Relaxed surfaces of ZnGa2SiP4 (I-42m)

Miller indices refer to the conventional cell with roughly a = 5.4 Å, c = 10.7 Å. A slab's termination, or an adsorbate's site, needn't be the most stable one. Unless it was free, the lattice is the bulk crystal's, which may come from another functional.

A (102) slab with H added as an adsorbate (8 Ga, 1 H, 16 P, 4 Si and 4 Zn atoms, net moment 1 μB), relaxed in r2SCAN with the first 16 atoms held:
33
Lattice="5.4157 0 0 0 15.2112 0 0 0 19.761" pbc="T T F"
P 4.133 7.608 5.495
P 3.996 11.46 5.539
P 4.169 3.733 5.644
P 3.968 15.071 5.613
Zn 2.955 5.708 6.144
Ga 2.941 1.887 6.242
Ga 2.979 9.438 6.193
Si 2.968 13.213 6.268
Si 5.259 3.777 7.58
Ga 5.214 7.528 7.575
Zn 5.305 11.332 7.589
Ga 5.35 15.168 7.554
P 1.176 1.925 7.721
P 1.181 5.595 7.667
P 1.29 13.247 7.697
P 1.268 9.425 7.775
P 3.965 3.768 9.474
P 4.017 15.109 9.546
Zn 2.652 1.811 9.616
P 3.892 7.587 9.596
P 3.893 11.269 9.551
Ga 2.5 5.667 9.67
Si 2.562 9.419 9.677
Ga 2.602 13.234 9.719
Ga 0.205 3.889 11.08
Zn 0.253 7.506 11.116
Ga 0.234 11.294 11.055
P 1.095 1.72 11.422
Si 5.314 15.004 11.354
P 1.479 9.446 11.62
P 1.282 13.281 11.684
P 1.454 5.612 11.792
H 1.762 1.688 12.666

A (102) slab with H added as an adsorbate (8 Ga, 1 H, 16 P, 4 Si and 4 Zn atoms, net moment 1 μB), relaxed in r2SCAN with the first 16 atoms held:
33
Lattice="5.4157 0 0 0 15.2112 0 0 0 19.761" pbc="T T F"
P 4.133 7.608 5.495
P 3.996 11.46 5.539
P 4.169 3.733 5.644
P 3.968 15.071 5.613
Zn 2.955 5.708 6.144
Ga 2.941 1.887 6.242
Ga 2.979 9.438 6.193
Si 2.968 13.213 6.268
Si 5.259 3.777 7.58
Ga 5.214 7.528 7.575
Zn 5.305 11.332 7.589
Ga 5.35 15.168 7.554
P 1.176 1.925 7.721
P 1.181 5.595 7.667
P 1.29 13.247 7.697
P 1.268 9.425 7.775
P 3.961 3.7 9.48
P 3.891 11.281 9.549
P 4.039 15.131 9.538
Ga 2.566 5.619 9.619
P 3.865 7.594 9.579
Zn 2.553 1.759 9.707
Si 2.552 9.449 9.669
Ga 2.619 13.27 9.729
Ga 0.235 11.355 11.05
Ga 0.238 3.465 11.075
Zn 0.192 7.685 11.097
Si 5.359 15.105 11.373
P 1.12 5.563 11.468
P 1.493 9.496 11.636
P 1.286 13.31 11.658
P 1.336 1.628 11.755
H 4.388 15.051 12.498

A (102) slab with H added as an adsorbate (8 Ga, 1 H, 16 P, 4 Si and 4 Zn atoms, net moment 1 μB), relaxed in r2SCAN with the first 16 atoms held:
33
Lattice="5.4157 0 0 0 15.2112 0 0 0 19.761" pbc="T T F"
P 4.133 7.608 5.495
P 3.996 11.46 5.539
P 4.169 3.733 5.644
P 3.968 15.071 5.613
Zn 2.955 5.708 6.144
Ga 2.941 1.887 6.242
Ga 2.979 9.438 6.193
Si 2.968 13.213 6.268
Si 5.259 3.777 7.58
Ga 5.214 7.528 7.575
Zn 5.305 11.332 7.589
Ga 5.35 15.168 7.554
P 1.176 1.925 7.721
P 1.181 5.595 7.667
P 1.29 13.247 7.697
P 1.268 9.425 7.775
P 3.977 3.745 9.484
P 3.873 7.585 9.591
Si 2.603 9.467 9.625
P 3.958 11.273 9.568
P 4.008 15.117 9.57
Zn 2.61 1.82 9.67
Ga 2.502 5.63 9.683
Ga 2.619 13.191 9.713
Si 0.278 15.147 11.003
Ga 0.276 3.684 11.059
Zn 0.21 7.317 11.126
P 1.168 9.453 11.339
Ga 5.267 11.44 11.56
P 1.303 1.703 11.719
P 1.292 13.327 11.659
P 1.441 5.506 11.781
H 4.414 11.306 12.848

A (102) slab (8 Ga, 16 P, 4 Si and 4 Zn atoms), relaxed in r2SCAN with the first 16 atoms held:
32
Lattice="5.4157 0 0 0 15.2112 0 0 0 19.761" pbc="T T F"
P 4.133 7.608 5.495
P 3.996 11.46 5.539
P 4.169 3.733 5.644
P 3.968 15.071 5.613
Zn 2.955 5.708 6.144
Ga 2.941 1.887 6.242
Ga 2.979 9.438 6.193
Si 2.968 13.213 6.268
Si 5.259 3.777 7.58
Ga 5.214 7.528 7.575
Zn 5.305 11.332 7.589
Ga 5.35 15.168 7.554
P 1.176 1.925 7.721
P 1.181 5.595 7.667
P 1.29 13.247 7.697
P 1.268 9.425 7.775
P 3.975 3.75 9.485
P 3.885 11.25 9.54
P 3.888 7.58 9.594
P 4 15.138 9.563
Zn 2.597 1.841 9.668
Ga 2.506 5.647 9.686
Si 2.55 9.399 9.68
Ga 2.643 13.217 9.707
Ga 0.233 11.291 11.02
Si 0.262 15.174 10.992
Ga 0.271 3.737 11.068
Zn 0.246 7.469 11.118
P 1.46 9.444 11.618
P 1.263 13.317 11.647
P 1.29 1.716 11.721
P 1.424 5.567 11.766
